Relaxed crystal structures

Sr2SiSe4 (P21), relaxed in PBE:
{"group": "P2_1", "cell": {"a": 6.944, "b": 7.183, "c": 8.546, "beta": 107.91}, "sites": [["Sr", "2a", 0.2197, 0.25, 0.0505], ["Sr", "2a", 0.2576, 0.2625, 0.5653], ["Si", "2a", 0.7731, 0.2151, 0.1983], ["Se", "2a", 0.5789, 0.1867, 0.371], ["Se", "2a", 0.6006, 0.1773, 0.9265], ["Se", "2a", 0.9666, 0.4805, 0.2519], ["Se", "2a", 0.0156, -0.0144, 0.266]]}

Mg2SiS4 (I-4), relaxed in r2SCAN:
{"group": "I-4", "cell": {"a": 5.342, "c": 10.92}, "sites": [["Si", "2a", 0, 0, 0], ["Mg", "2b", 0, 0, 0.5], ["Mg", "2c", 0, 0.5, 0.25], ["S", "8g", 0.2355, 0.2107, 0.1201]]}

Ba2SiS4 (Ama2), relaxed in r2SCAN:
{"group": "Ama2", "cell": {"a": 10.161, "b": 10.663, "c": 7.4}, "sites": [["Ba", "4a", 0, 0, 0], ["Ba", "4b", 0.25, 0.3216, 0.0505], ["Si", "4b", 0.25, 0.2204, 0.5353], ["S", "8c", 0.0768, 0.2082, 0.3729], ["S", "4b", 0.25, 0.3998, 0.6631], ["S", "4b", 0.25, 0.0848, 0.7509]]}

Ca2SiS4 (Ama2), relaxed in r2SCAN:
{"group": "Ama2", "cell": {"a": 9.45, "b": 9.846, "c": 6.837}, "sites": [["Ca", "4a", 0, 0, 0], ["Ca", "4b", 0.25, 0.3117, 0.055], ["Si", "4b", 0.25, 0.2306, 0.5407], ["S", "8c", 0.0671, 0.2263, 0.3606], ["S", "4b", 0.25, 0.4214, 0.6907], ["S", "4b", 0.25, 0.0734, 0.7566]]}

Sr2GeS4 (P21), relaxed in PBE:
{"group": "P2_1", "cell": {"a": 6.772, "b": 6.916, "c": 8.234, "beta": 107.92}, "sites": [["Sr", "2a", 0.2165, 0.25, 0.0505], ["Sr", "2a", 0.26, 0.2615, 0.5652], ["Ge", "2a", 0.7659, 0.2181, 0.1968], ["S", "2a", 0.5698, 0.1846, 0.3695], ["S", "2a", 0.5886, 0.1731, 0.9231], ["S", "2a", 0.9653, 0.4827, 0.2513], ["S", "2a", 0.0094, -0.0137, 0.2648]]}
